Relaxed structures from a DFT study of an O vacancy holding one H in amorphous In-Zn oxide (In:Zn = 1:1)

They can include metastable forms and reference structures, such as a clean host or a free molecule. Learned potentials proposed many of the starting structures, and made any amorphous part.

A periodic cell (HIn36O89Zn36, charge +1), relaxed in r2SCAN:
162
Lattice="12.6765 0 0 0 12.6765 0 0 0 12.6765" pbc="T T T"
O 12.644 1.462 0.047
O 11.886 4.937 0.076
Zn 12.486 10.957 0.112
O 11.558 9.189 0.166
Zn 1.809 1.731 0.507
O 8.671 5.033 0.575
Zn 7.055 10.258 0.791
In 1.113 5.298 0.869
O 0.935 7.477 0.892
O 5.666 6.617 0.998
In 4.369 4.965 1.166
Zn 10.438 5.021 1.423
Zn 7.643 6.449 1.381
O 3.479 9.835 1.431
O 9.614 0.369 1.631
Zn 11.61 0.998 1.647
O 8.896 9.679 1.722
O 10.96 3.039 1.776
O 1.776 3.256 1.84
Zn 11.957 8.088 1.799
Zn 2.476 8.2 1.759
O 12.22 11.744 1.843
In 4.047 11.874 1.848
O 2.353 0.422 1.887
O 4.959 1.177 1.95
O 7.52 2.403 1.916
O 6.199 11.311 2.127
O 10.477 6.831 2.202
Zn 6.857 0.564 2.298
O 3.373 6.506 2.495
In 10.293 11.138 2.486
Zn 9.406 2.221 2.602
Zn 3.345 2.33 2.699
Zn 5.259 7.378 2.707
O 0.416 5.54 2.782
O 4.765 3.874 2.947
Zn 1.01 12.445 3.016
In 0.075 3.446 3.248
O 7.461 7.005 3.23
In 9.252 8.284 3.327
O 11.244 9.302 3.273
Zn 6.764 3.423 3.401
O 12.453 1.359 3.565
O 1.729 8.553 3.592
Zn 11.39 6.172 3.888
O 5.048 8.787 3.914
Zn 3.245 9.676 3.952
O 11.037 4.297 4.146
In 1.896 6.372 4.111
In 6.381 10.506 4.075
O 3.965 11.526 4.085
O 6.785 0.061 4.272
O 8.55 2.645 4.325
Zn 0.184 9.556 4.338
O 10.182 12.05 4.374
O 3.324 1.835 4.562
O 8.28 9.736 4.616
Zn 4.549 4.684 4.741
O 0.822 11.427 4.655
In 4.907 0.659 4.926
O 1.304 4.228 4.944
O 6.491 4.592 4.937
O 9.813 7.045 5.008
In 7.901 6.148 5.161
O 0.06 6.79 5.195
In 11.86 0.33 5.323
O 3.716 6.288 5.462
In 8.106 1.07 5.606
In 10.055 3.541 5.71
In 9.552 10.838 5.93
In 2.081 2.711 6.034
In 4.768 8.206 5.994
O 2.986 9.453 6.029
O 5.976 10.063 6.099
In 2.435 11.564 6.075
O 12.556 9.172 6.248
O 1.088 0.879 6.267
O 10.185 1.544 6.275
Zn 11.148 7.796 6.251
O 6.289 1.983 6.393
Zn 0.268 5.258 6.37
O 6.753 7.376 6.41
O 3.876 3.595 6.71
O 8.655 4.768 6.683
Zn 6.852 3.89 6.848
Zn 1.573 8.277 6.776
Zn 7.684 9.036 6.799
O 8.103 12.116 6.95
O 4.354 12.583 6.856
O 11.063 11.893 7.049
O 11.465 4.292 7.141
O 9.603 9.142 7.163
O 1.644 6.231 7.448
Zn 12.208 10.462 7.56
In 6.115 11.395 7.637
In 3.647 5.511 7.652
In 4.695 1.962 7.818
O 1.311 11.435 7.908
O 4.486 7.518 8.026
O 1.366 2.978 8.123
O 5.842 4.972 8.131
Zn 9.943 5.506 8.078
O 11.4 7.001 8.087
In 9.832 0.598 8.218
In 1.014 0.797 8.369
In 6.531 7.017 8.542
O 8.437 2.118 8.651
O 6.752 9.54 8.651
O 1.727 8.635 8.76
In 12.137 3.441 8.924
O 8.589 6.769 8.944
Zn 0.542 7.041 8.871
O 3.032 1.216 9.03
O 11.718 1.316 9.119
In 10.14 8.293 9.141
Zn 3.62 8.628 9.324
O 11.815 9.941 9.403
O 6.017 12.24 9.548
O 5.439 2.33 9.718
O 10.579 4.587 9.784
O 3.504 4.872 9.755
In 1.271 10.405 9.776
Zn 7.161 1.237 9.857
O 8.987 12.349 9.916
Zn 9.258 3.165 10.015
O 3.453 10.602 9.97
In 2.429 3.123 10.227
Zn 10.445 11.039 10.227
In 5.658 4.391 10.265
H 1.001 12.556 10.306
In 4.019 12.614 10.32
O 9.159 9.555 10.427
In 7.266 10.569 10.452
O 6.239 6.454 10.56
O 7.762 4.212 10.714
O 0.446 3.353 10.754
O 0.725 6.708 10.76
Zn 12.322 0.699 10.988
Zn 11.642 5.778 11.044
Zn 2.722 6.322 11.004
In 8.436 6.178 11.082
O 10.323 7.194 11.103
O 3.724 7.968 11.201
O 3.154 1.859 11.749
O 11.148 12.011 11.73
O 9.755 2.349 11.787
O 1.338 10.088 11.838
O 7.122 1.314 11.891
Zn 0.423 8.295 11.872
O 5.893 9.642 11.946
Zn 5.746 7.686 11.968
In 3.721 9.967 12.031
In 9.189 0.297 12.144
O 8.202 11.157 12.248
O 4.387 12.133 12.317
Zn 11.562 3.057 12.354
In 9.563 8.908 12.418
O 5.561 3.738 12.467
O 2.82 5.058 12.459
O 7.905 7.671 12.53
In 5.103 1.639 12.567
In 7.797 3.243 12.634

A periodic cell (HIn36O89Zn36, charge +1), relaxed in HSE06:
162
Lattice="12.6765 0 0 0 12.6765 0 0 0 12.6765" pbc="T T T"
O 12.645 1.461 0.045
O 11.893 4.933 0.089
Zn 12.482 10.934 0.104
O 11.577 9.15 0.156
Zn 1.809 1.732 0.513
O 8.655 4.996 0.624
Zn 7.077 10.284 0.782
In 1.105 5.279 0.898
O 0.964 7.458 0.918
O 5.665 6.649 0.994
In 4.394 4.995 1.134
Zn 10.433 5.011 1.43
Zn 7.644 6.443 1.376
O 3.49 9.83 1.411
O 9.652 0.357 1.627
Zn 11.628 0.983 1.651
O 8.943 9.675 1.665
O 10.972 3.036 1.804
Zn 11.97 8.071 1.801
Zn 2.499 8.188 1.791
O 12.241 11.724 1.839
In 4.049 11.872 1.829
O 2.364 0.417 1.891
O 4.945 1.18 1.891
O 7.529 2.383 1.913
O 1.759 3.25 1.858
O 6.198 11.306 2.133
O 10.48 6.826 2.211
Zn 6.815 0.57 2.296
In 10.318 11.129 2.475
Zn 9.406 2.196 2.602
O 3.422 6.491 2.568
Zn 3.351 2.328 2.695
Zn 5.292 7.433 2.696
O 0.425 5.53 2.806
O 4.8 3.888 2.877
Zn 1.016 12.446 3.021
O 7.477 7.038 3.222
In 0.073 3.438 3.272
In 9.265 8.306 3.309
O 11.259 9.294 3.261
Zn 6.788 3.423 3.393
O 12.46 1.353 3.583
O 1.748 8.55 3.616
Zn 11.373 6.16 3.906
O 5.058 8.803 3.941
Zn 3.254 9.693 3.983
In 1.871 6.384 4.126
In 6.38 10.527 4.085
O 3.987 11.534 4.064
O 11.044 4.284 4.177
O 6.756 0.089 4.282
O 8.535 2.647 4.332
Zn 0.188 9.564 4.341
O 10.242 12.015 4.361
Zn 4.594 4.928 4.498
O 8.3 9.792 4.54
O 3.345 1.86 4.562
O 0.856 11.421 4.662
In 4.881 0.649 4.942
O 6.487 4.659 4.883
O 1.296 4.204 4.966
O 9.809 7.079 5
In 7.915 6.188 5.156
O 0.054 6.78 5.205
In 11.864 0.324 5.326
O 3.708 6.304 5.476
In 8.066 1.101 5.624
In 10.042 3.536 5.722
In 9.526 10.855 5.904
In 2.096 2.697 6.042
In 4.785 8.23 6.013
O 3.006 9.471 6.052
O 6.005 10.073 6.107
In 2.414 11.559 6.11
O 1.099 0.864 6.275
O 10.16 1.54 6.264
Zn 11.154 7.805 6.254
O 12.565 9.175 6.252
O 6.266 1.996 6.405
Zn 0.267 5.239 6.375
O 6.766 7.393 6.419
O 8.637 4.778 6.653
Zn 6.796 3.919 6.779
Zn 1.581 8.287 6.784
O 3.813 3.531 6.859
Zn 7.678 9.05 6.894
O 8.089 12.13 6.922
O 4.344 12.572 6.86
O 11.046 11.897 7.03
O 11.448 4.286 7.153
O 9.599 9.18 7.166
O 1.647 6.222 7.453
In 3.635 5.485 7.646
Zn 12.176 10.462 7.562
In 6.123 11.414 7.634
In 4.693 1.936 7.853
O 1.291 11.428 7.922
O 4.496 7.503 8.017
O 1.329 2.934 8.133
O 5.822 4.956 8.12
Zn 9.941 5.504 8.076
O 11.38 7.016 8.092
In 9.828 0.591 8.21
In 1.004 0.785 8.375
In 6.52 6.945 8.517
O 8.454 2.098 8.674
O 6.761 9.604 8.664
O 1.727 8.628 8.76
In 12.119 3.416 8.924
O 8.575 6.784 8.928
Zn 0.533 7.041 8.866
O 3.025 1.184 9.052
O 11.707 1.302 9.114
In 10.126 8.301 9.145
Zn 3.62 8.609 9.322
O 11.806 9.93 9.403
O 6 12.258 9.531
O 5.435 2.337 9.731
O 10.578 4.572 9.777
O 3.496 4.853 9.768
In 1.263 10.385 9.771
Zn 7.154 1.242 9.866
O 9.002 12.326 9.893
Zn 9.254 3.16 10.038
O 3.443 10.581 9.968
In 2.413 3.1 10.194
Zn 10.442 11.024 10.248
In 5.648 4.38 10.265
H 1.006 12.548 10.296
In 4.01 12.573 10.306
O 6.234 6.44 10.536
O 9.16 9.538 10.473
In 7.281 10.592 10.454
O 0.445 3.357 10.738
O 7.759 4.221 10.725
O 0.721 6.7 10.752
Zn 12.312 0.698 10.99
Zn 11.65 5.753 11.043
In 8.422 6.173 11.05
Zn 2.714 6.306 11.005
O 10.31 7.157 11.082
O 3.727 7.96 11.197
O 11.146 12.007 11.737
O 3.146 1.899 11.753
O 9.746 2.343 11.806
O 1.341 10.078 11.819
O 7.105 1.344 11.89
Zn 5.759 7.689 11.943
Zn 0.467 8.275 11.892
O 5.908 9.641 11.938
In 3.737 9.955 12.021
In 9.202 0.308 12.148
O 8.137 11.248 12.227
O 4.351 12.127 12.294
Zn 11.556 3.05 12.387
O 5.558 3.755 12.449
In 9.6 8.823 12.418
In 5.086 1.657 12.526
O 2.815 5.106 12.509
O 7.92 7.633 12.509
In 7.78 3.243 12.641

A periodic cell (HIn36O89Zn36, charge -1), relaxed in r2SCAN:
162
Lattice="12.6765 0 0 0 12.6765 0 0 0 12.6765" pbc="T T T"
Zn 0.137 11.07 0.043
O 12.49 1.652 0.065
O 11.827 5.026 0.109
O 11.569 9.26 0.214
Zn 1.715 1.561 0.454
O 8.663 5.092 0.537
Zn 7.08 10.296 0.809
In 1.083 5.215 0.873
O 0.912 7.42 0.903
O 5.681 6.703 0.956
In 4.424 5.012 1.052
Zn 7.66 6.518 1.338
O 3.432 9.861 1.439
Zn 10.394 5.048 1.465
O 9.659 0.373 1.627
Zn 11.602 1.03 1.645
O 4.948 1.147 1.638
O 8.894 9.708 1.744
O 10.879 3.129 1.849
O 1.706 3.241 1.83
Zn 2.445 8.146 1.759
Zn 11.944 8.083 1.788
O 12.301 11.76 1.798
O 7.536 2.427 1.896
In 4.03 11.887 1.918
O 2.405 0.5 2.02
O 6.165 11.332 2.128
Zn 6.762 0.631 2.233
O 10.45 6.847 2.237
In 10.389 11.126 2.41
Zn 9.388 2.187 2.625
Zn 3.346 2.327 2.591
O 3.453 6.499 2.569
Zn 5.316 7.449 2.67
O 4.818 3.873 2.78
O 0.411 5.543 2.803
Zn 0.996 12.465 3.021
O 7.448 7.008 3.212
In 0.077 3.447 3.274
In 9.236 8.316 3.341
O 11.249 9.291 3.27
Zn 6.787 3.421 3.374
O 12.423 1.366 3.55
O 1.721 8.536 3.572
Zn 11.384 6.178 3.898
O 5.071 8.832 3.895
Zn 3.252 9.657 3.915
In 1.871 6.358 4.129
In 6.362 10.594 4.106
O 3.976 11.556 4.131
O 6.742 0.146 4.254
O 11.094 4.311 4.251
Zn 4.577 4.962 4.344
Zn 0.189 9.57 4.314
O 10.29 11.988 4.337
O 8.52 2.632 4.352
O 3.428 2.006 4.517
O 8.249 9.758 4.64
O 0.845 11.42 4.634
O 6.431 4.599 4.879
In 4.921 0.786 5.048
O 1.338 4.221 4.973
O 9.786 7.051 5.006
In 7.89 6.121 5.15
O 0.059 6.781 5.217
In 11.897 0.337 5.32
O 3.732 6.248 5.452
In 8.064 1.092 5.685
In 10.024 3.522 5.733
In 9.604 10.861 5.913
In 4.773 8.198 5.973
O 2.99 9.396 5.96
In 2.491 11.533 6.015
In 2.168 2.73 6.081
O 5.949 10.079 6.108
O 1.128 0.905 6.235
Zn 11.136 7.801 6.241
O 12.545 9.167 6.206
O 10.193 1.52 6.26
Zn 0.247 5.218 6.371
O 6.756 7.389 6.359
O 6.251 1.94 6.512
O 8.587 4.739 6.663
Zn 1.56 8.251 6.73
Zn 7.711 9.045 6.688
Zn 6.701 3.878 6.815
O 8.126 12.078 6.918
O 4.328 12.568 6.89
O 3.867 3.398 7.07
O 9.616 9.153 7.122
O 11.124 11.91 7.055
O 11.426 4.287 7.155
O 1.669 6.173 7.419
Zn 12.269 10.462 7.533
In 3.687 5.461 7.641
In 6.119 11.349 7.678
O 1.392 11.364 7.778
O 11.405 6.984 8.047
O 4.478 7.52 7.985
In 4.643 1.722 8.1
O 1.32 2.93 8.149
O 5.861 5.062 8.104
Zn 9.917 5.511 8.051
In 9.917 0.61 8.239
In 0.998 0.722 8.345
In 6.552 7.132 8.532
O 8.468 2.095 8.605
O 1.726 8.608 8.691
O 6.756 9.449 8.656
Zn 0.551 7.013 8.819
In 12.11 3.442 8.937
O 8.618 6.8 8.904
In 10.168 8.309 9.115
O 11.745 1.359 9.188
O 2.91 1.134 9.273
Zn 3.621 8.655 9.265
O 11.79 9.86 9.341
O 6.168 12.223 9.507
In 1.261 10.368 9.743
Zn 7.227 1.18 9.838
O 10.53 4.611 9.766
O 3.526 4.908 9.764
H 0.461 12.149 9.814
O 5.511 2.375 9.852
O 9.098 12.373 9.93
Zn 9.234 3.169 9.972
O 3.427 10.566 10
In 2.359 3.19 10.19
In 5.697 4.474 10.217
Zn 10.528 11.033 10.236
O 9.159 9.584 10.386
In 7.265 10.594 10.446
O 6.316 6.517 10.537
O 0.421 3.666 10.746
O 7.795 4.264 10.674
O 0.719 6.702 10.706
Zn 11.685 5.724 10.991
Zn 2.682 6.337 10.956
In 3.398 12.603 10.97
Zn 12.471 0.598 11.098
In 8.502 6.215 11.053
O 10.393 7.23 11.082
O 3.813 7.896 11.125
O 9.732 2.404 11.77
O 1.376 9.781 11.766
O 11.175 11.966 11.78
O 7.229 1.314 11.875
O 3.112 2.198 11.877
Zn 5.811 7.76 11.92
Zn 0.263 8.191 11.877
O 1.509 12.5 11.903
O 5.834 9.74 11.991
In 3.6 9.79 12.007
In 9.265 0.306 12.123
In 5.153 1.754 12.236
O 8.242 11.149 12.248
Zn 11.458 3.176 12.345
O 5.651 3.832 12.4
In 9.59 9.007 12.392
O 2.814 5.193 12.493
O 7.941 7.744 12.493
In 7.839 3.274 12.604

A periodic cell (HIn36O89Zn36, charge -1), relaxed in HSE06:
162
Lattice="12.6765 0 0 0 12.6765 0 0 0 12.6765" pbc="T T T"
Zn 0.142 11.096 0.021
O 12.488 1.672 0.073
O 11.834 5.016 0.122
O 11.568 9.236 0.198
Zn 1.717 1.569 0.428
O 8.643 5.055 0.578
Zn 7.086 10.309 0.8
In 1.079 5.211 0.894
O 0.925 7.418 0.919
O 5.677 6.69 0.965
In 4.436 4.999 1.054
Zn 7.654 6.505 1.339
O 3.442 9.871 1.407
Zn 10.385 5.062 1.472
O 9.674 0.361 1.623
Zn 11.611 1.014 1.646
O 4.942 1.124 1.635
O 8.926 9.704 1.715
O 1.692 3.242 1.848
Zn 2.458 8.146 1.774
Zn 11.949 8.084 1.784
O 12.312 11.751 1.794
O 7.527 2.412 1.902
O 10.87 3.134 1.871
In 4.031 11.878 1.923
O 2.406 0.484 1.989
O 6.164 11.311 2.146
Zn 6.745 0.621 2.243
O 10.459 6.851 2.254
In 10.408 11.119 2.399
Zn 9.377 2.168 2.622
Zn 3.329 2.314 2.6
O 3.474 6.496 2.607
Zn 5.327 7.446 2.685
O 4.812 3.87 2.777
O 0.423 5.541 2.819
Zn 1 12.476 3.02
O 7.468 7.029 3.213
In 0.075 3.449 3.285
In 9.251 8.33 3.337
O 11.259 9.293 3.262
Zn 6.788 3.425 3.376
O 12.422 1.369 3.559
O 1.738 8.539 3.584
Zn 11.386 6.176 3.92
O 5.084 8.835 3.911
Zn 3.266 9.655 3.941
In 1.873 6.366 4.132
In 6.374 10.59 4.116
O 3.968 11.56 4.13
O 6.728 0.146 4.266
O 11.103 4.307 4.267
Zn 4.576 4.982 4.334
Zn 0.195 9.581 4.317
O 10.332 11.954 4.332
O 8.517 2.626 4.36
O 3.422 1.978 4.525
O 8.259 9.773 4.626
O 0.873 11.426 4.632
O 6.441 4.638 4.856
O 1.34 4.212 4.978
O 9.786 7.073 5.004
In 4.912 0.769 5.05
In 7.899 6.147 5.148
O 0.077 6.787 5.224
In 11.899 0.332 5.317
O 3.726 6.258 5.462
In 8.043 1.11 5.697
In 10.029 3.518 5.736
In 9.596 10.878 5.909
In 4.78 8.2 5.982
O 3.008 9.403 5.974
In 2.493 11.527 6.02
In 2.159 2.72 6.073
O 5.953 10.085 6.111
O 1.109 0.911 6.236
O 12.547 9.182 6.209
O 10.179 1.519 6.254
Zn 11.137 7.82 6.251
Zn 0.26 5.219 6.373
O 6.76 7.395 6.363
O 6.239 1.96 6.495
O 8.596 4.748 6.637
Zn 1.561 8.266 6.735
Zn 7.714 9.049 6.713
Zn 6.696 3.905 6.789
O 8.112 12.082 6.886
O 4.334 12.573 6.89
O 11.117 11.92 7.047
O 3.845 3.409 7.059
O 9.618 9.181 7.125
O 11.432 4.283 7.153
O 1.671 6.178 7.44
Zn 12.262 10.472 7.547
In 3.679 5.465 7.644
In 6.136 11.348 7.674
O 1.401 11.371 7.768
O 4.481 7.522 7.982
In 4.628 1.743 8.075
O 1.32 2.913 8.133
O 5.849 5.065 8.098
Zn 9.923 5.509 8.055
O 11.389 6.996 8.053
In 9.937 0.623 8.24
In 1.006 0.718 8.338
In 6.543 7.121 8.528
O 8.488 2.085 8.619
O 1.714 8.629 8.694
O 6.771 9.441 8.651
Zn 0.541 7.034 8.826
In 12.124 3.444 8.926
O 8.606 6.807 8.897
In 10.154 8.311 9.121
O 11.765 1.369 9.187
O 2.912 1.138 9.258
Zn 3.603 8.648 9.265
O 11.779 9.842 9.342
O 6.21 12.192 9.494
In 1.261 10.383 9.748
Zn 7.218 1.176 9.832
O 5.519 2.38 9.803
O 10.536 4.588 9.754
O 3.532 4.896 9.765
H 0.416 12.112 9.762
O 9.142 12.374 9.916
Zn 9.233 3.166 9.997
O 3.42 10.568 10.007
In 2.359 3.184 10.167
In 5.697 4.459 10.207
Zn 10.535 11.021 10.256
O 9.16 9.57 10.421
In 7.262 10.572 10.448
O 6.309 6.503 10.523
O 0.449 3.717 10.703
O 7.789 4.269 10.69
O 0.717 6.71 10.708
Zn 11.701 5.695 10.992
In 8.485 6.21 11.032
Zn 2.676 6.315 10.967
In 3.389 12.612 10.96
Zn 12.435 0.637 11.092
O 10.372 7.19 11.071
O 3.802 7.892 11.123
O 9.703 2.392 11.795
O 1.386 9.8 11.763
O 11.171 11.98 11.789
O 1.482 12.531 11.828
O 7.208 1.332 11.866
O 3.109 2.234 11.864
Zn 5.8 7.736 11.918
Zn 0.303 8.198 11.891
O 5.841 9.715 11.982
In 3.613 9.787 11.989
In 9.255 0.302 12.114
In 5.133 1.728 12.236
O 8.193 11.196 12.226
Zn 11.394 3.167 12.436
O 5.633 3.811 12.391
In 9.608 8.936 12.391
O 2.815 5.232 12.544
O 7.948 7.71 12.486
In 7.808 3.266 12.611

A periodic cell (HIn36O89Zn36, charge +1), relaxed in r2SCAN:
162
Lattice="12.6765 0 0 0 12.6765 0 0 0 12.6765" pbc="T T T"
O 11.835 4.855 0.1
Zn 12.5 10.955 0.105
O 11.561 9.203 0.173
Zn 1.786 1.714 0.481
O 8.671 4.963 0.691
Zn 7.029 10.242 0.791
In 1.081 5.264 0.865
O 0.916 7.449 0.887
O 5.682 6.597 1.006
In 4.366 4.962 1.198
Zn 7.655 6.431 1.401
O 3.475 9.8 1.433
Zn 10.428 5.036 1.536
O 9.623 0.359 1.595
Zn 11.661 1.022 1.581
Zn 2.47 8.162 1.741
O 8.897 9.702 1.743
O 2.288 0.38 1.816
O 10.938 2.948 1.829
O 1.744 3.214 1.831
Zn 11.98 8.122 1.811
In 3.996 11.848 1.834
O 12.224 11.819 1.802
O 7.468 2.357 1.925
O 4.892 1.156 1.965
O 6.165 11.297 2.119
O 10.512 6.861 2.226
Zn 6.797 0.539 2.279
O 3.396 6.514 2.516
In 10.306 11.171 2.49
Zn 9.356 2.125 2.605
Zn 3.314 2.339 2.716
Zn 5.281 7.375 2.712
O 0.445 5.519 2.797
O 4.743 3.851 2.976
Zn 1.008 12.466 3.047
O 7.479 7.032 3.237
In 0.097 3.442 3.297
In 9.272 8.306 3.334
O 11.262 9.347 3.268
Zn 6.764 3.412 3.415
O 12.472 1.369 3.601
O 1.711 8.55 3.565
Zn 11.431 6.206 3.912
O 5.059 8.792 3.903
Zn 3.246 9.649 3.924
O 11.005 4.332 4.077
In 1.923 6.379 4.119
In 6.402 10.493 4.063
O 3.907 11.521 4.066
O 6.779 0.043 4.257
O 8.554 2.642 4.31
Zn 0.2 9.568 4.352
O 10.18 12.082 4.387
O 3.261 1.78 4.567
O 8.299 9.744 4.64
O 0.806 11.451 4.67
Zn 4.551 4.638 4.789
In 4.889 0.641 4.869
O 6.506 4.605 4.928
O 1.311 4.201 4.977
O 9.831 7.061 5.012
In 7.919 6.153 5.153
O 0.1 6.798 5.207
In 11.864 0.355 5.367
O 3.73 6.283 5.465
In 8.111 1.061 5.582
In 10.07 3.551 5.67
In 4.773 8.207 5.985
O 2.986 9.425 6.001
In 9.577 10.858 5.95
In 2.072 2.678 6.086
O 5.981 10.058 6.082
In 2.457 11.551 6.055
O 10.164 1.567 6.289
O 6.316 2.011 6.337
Zn 11.147 7.808 6.268
O 12.55 9.174 6.251
O 1.034 0.889 6.381
Zn 0.306 5.272 6.386
O 6.765 7.381 6.393
O 3.891 3.593 6.69
O 8.686 4.772 6.671
Zn 7.709 9.038 6.735
Zn 6.883 3.905 6.847
Zn 1.572 8.29 6.799
O 4.403 12.564 6.809
O 8.107 12.127 6.952
O 11.489 4.292 7.108
O 11.058 11.918 7.089
O 9.617 9.146 7.164
O 1.665 6.228 7.471
In 3.679 5.527 7.64
Zn 12.216 10.477 7.56
In 6.131 11.384 7.623
In 4.756 1.928 7.757
O 1.353 11.363 7.865
O 4.499 7.534 8.021
O 5.878 5.009 8.112
Zn 9.97 5.499 8.073
O 11.411 6.983 8.089
In 9.787 0.634 8.237
O 1.413 2.976 8.177
In 0.994 0.699 8.492
In 6.555 7.07 8.529
O 6.772 9.526 8.634
O 8.355 2.129 8.676
O 1.711 8.622 8.788
In 12.174 3.441 8.888
O 8.614 6.761 8.939
Zn 0.546 7.026 8.889
O 3.1 1.149 8.953
In 10.159 8.292 9.143
O 11.605 1.426 9.174
Zn 3.604 8.595 9.337
O 11.794 9.909 9.394
O 6.013 12.236 9.537
O 5.377 2.402 9.694
O 10.634 4.545 9.794
O 3.552 4.913 9.751
In 1.256 10.416 9.775
Zn 7.09 1.259 9.883
O 8.975 12.329 9.925
Zn 9.231 3.193 9.991
O 3.455 10.556 9.97
In 2.656 3.046 10.054
In 5.688 4.443 10.243
Zn 10.446 11.033 10.213
In 4.013 12.553 10.307
O 9.158 9.539 10.433
In 7.266 10.55 10.441
O 6.263 6.498 10.548
O 0.722 3.65 10.697
O 7.771 4.254 10.753
O 0.704 6.693 10.781
Zn 12.391 0.548 10.889
Zn 2.697 6.287 11.019
Zn 11.63 5.769 11.085
In 8.433 6.221 11.077
O 10.33 7.191 11.12
O 3.714 7.933 11.219
H 0.463 3.016 11.398
O 3.126 1.829 11.702
O 11.15 12.012 11.733
O 9.588 2.327 11.786
O 1.345 10.079 11.843
O 7.045 1.293 11.896
Zn 0.418 8.291 11.872
O 5.888 9.622 11.94
Zn 5.721 7.669 11.985
In 3.71 9.936 12.033
In 9.145 0.264 12.126
O 8.194 11.119 12.251
O 4.359 12.107 12.317
In 9.559 8.933 12.436
O 12.626 1.665 12.484
Zn 11.189 3.041 12.531
O 5.529 3.73 12.471
O 2.821 5.077 12.51
In 5.045 1.624 12.575
O 7.926 7.661 12.565
In 7.714 3.243 12.658

A periodic cell (HIn36O89Zn36, charge +1), relaxed in HSE06:
162
Lattice="12.6765 0 0 0 12.6765 0 0 0 12.6765" pbc="T T T"
In 7.691 3.226 0.095
Zn 12.512 10.92 0.102
O 11.719 4.883 0.201
O 11.573 9.154 0.155
Zn 1.81 1.691 0.497
Zn 7.035 10.294 0.786
In 1.009 5.242 0.874
O 0.915 7.416 0.899
O 5.677 6.672 0.974
In 4.372 5.045 1.115
O 3.501 9.764 1.389
O 9.71 0.276 1.543
Zn 11.71 0.942 1.522
Zn 7.634 6.384 1.454
O 8.335 4.597 1.614
O 2.165 0.189 1.661
Zn 2.457 8.162 1.746
O 8.913 9.684 1.654
Zn 11.953 8.062 1.785
O 12.229 11.748 1.813
In 3.926 11.833 1.793
O 4.772 1.155 1.902
O 7.47 2.122 1.912
O 10.981 2.829 1.892
O 1.758 3.185 1.851
Zn 10.319 4.844 1.911
O 6.088 11.254 2.149
O 10.481 6.818 2.238
Zn 6.646 0.479 2.307
In 10.325 11.131 2.48
Zn 9.363 1.932 2.586
O 3.445 6.541 2.556
Zn 3.419 2.502 2.721
Zn 5.289 7.492 2.662
O 4.851 3.947 2.819
O 0.493 5.49 2.832
Zn 1.006 12.439 3.055
Zn 7.105 3.616 3.186
O 11.257 9.309 3.241
In 0.129 3.408 3.322
O 7.451 7.156 3.256
In 9.276 8.32 3.3
O 1.715 8.559 3.567
O 12.534 1.357 3.659
Zn 11.476 6.254 3.934
O 5.04 8.848 3.924
Zn 3.226 9.682 3.947
O 10.973 4.377 3.989
In 1.937 6.401 4.116
In 6.431 10.489 4.082
O 3.761 11.587 4.079
O 6.71 0.03 4.3
O 8.618 2.62 4.269
Zn 0.183 9.567 4.343
O 10.223 12.074 4.355
O 3.326 1.9 4.549
Zn 4.715 4.943 4.461
O 8.342 9.807 4.567
O 0.77 11.439 4.687
O 6.599 4.661 4.805
In 4.832 0.64 4.878
O 1.27 4.148 5.018
O 9.847 7.105 5
In 7.946 6.228 5.139
O 0.15 6.804 5.222
In 11.879 0.35 5.374
O 3.759 6.273 5.447
In 8.064 1.114 5.569
In 10.081 3.561 5.618
In 9.553 10.91 5.921
In 4.77 8.245 5.986
O 2.985 9.435 6.015
In 2.1 2.661 6.107
O 6.004 10.076 6.09
In 2.417 11.562 6.053
O 12.538 9.188 6.248
O 10.14 1.59 6.275
Zn 11.133 7.848 6.271
O 1.106 0.849 6.391
O 6.329 2.052 6.374
Zn 0.335 5.265 6.4
O 6.766 7.425 6.374
O 8.699 4.795 6.607
Zn 6.859 3.948 6.745
Zn 1.557 8.308 6.806
Zn 7.7 9.076 6.831
O 4.413 12.582 6.817
O 3.819 3.516 6.904
O 8.096 12.172 6.919
O 11.48 4.29 7.08
O 11.043 11.944 7.065
O 9.61 9.212 7.158
O 1.688 6.216 7.489
Zn 12.2 10.507 7.549
In 3.685 5.488 7.629
In 6.141 11.431 7.606
In 4.791 1.914 7.806
O 1.351 11.341 7.862
Zn 9.994 5.508 8.023
O 4.489 7.52 7.99
O 5.896 4.998 8.096
O 11.399 7.008 8.07
In 9.784 0.668 8.228
O 1.355 2.923 8.203
In 1.016 0.681 8.514
In 6.521 7.024 8.458
O 6.779 9.599 8.634
O 8.396 2.156 8.758
O 8.604 6.828 8.827
O 1.686 8.618 8.794
In 12.133 3.414 8.874
Zn 0.532 7.016 8.887
O 3.127 1.148 8.982
In 10.176 8.35 9.118
O 11.575 1.426 9.172
Zn 3.581 8.577 9.315
O 11.769 9.919 9.377
O 6 12.264 9.513
O 5.421 2.433 9.709
O 10.623 4.555 9.768
O 3.571 4.892 9.769
In 1.25 10.419 9.77
Zn 7.096 1.269 9.899
O 8.998 12.321 9.9
In 2.625 3.046 10.034
O 3.455 10.531 9.965
Zn 9.234 3.208 10.097
Zn 10.437 11.027 10.249
In 5.718 4.433 10.262
In 4.005 12.52 10.294
In 7.272 10.584 10.435
O 6.279 6.503 10.477
O 9.141 9.516 10.504
O 0.685 3.644 10.706
O 0.686 6.658 10.776
Zn 12.418 0.535 10.879
O 7.836 4.334 10.948
In 8.441 6.304 10.883
Zn 2.675 6.26 11.005
O 10.356 7.185 11.021
Zn 11.619 5.721 11.125
O 3.722 7.91 11.191
H 0.448 2.974 11.378
O 3.129 1.871 11.701
O 11.164 12.016 11.739
O 1.345 10.045 11.815
O 7.021 1.357 11.882
O 9.569 2.362 11.892
Zn 5.708 7.647 11.93
Zn 0.449 8.261 11.872
O 5.937 9.576 11.933
In 3.748 9.912 12.007
In 9.16 0.286 12.117
O 8.059 11.267 12.22
O 4.362 12.08 12.279
O 5.529 3.766 12.449
In 9.601 8.8 12.439
In 5.035 1.646 12.537
O 12.639 1.675 12.467
O 2.76 5.116 12.546
Zn 11.213 3.042 12.612
O 8.058 7.439 12.581
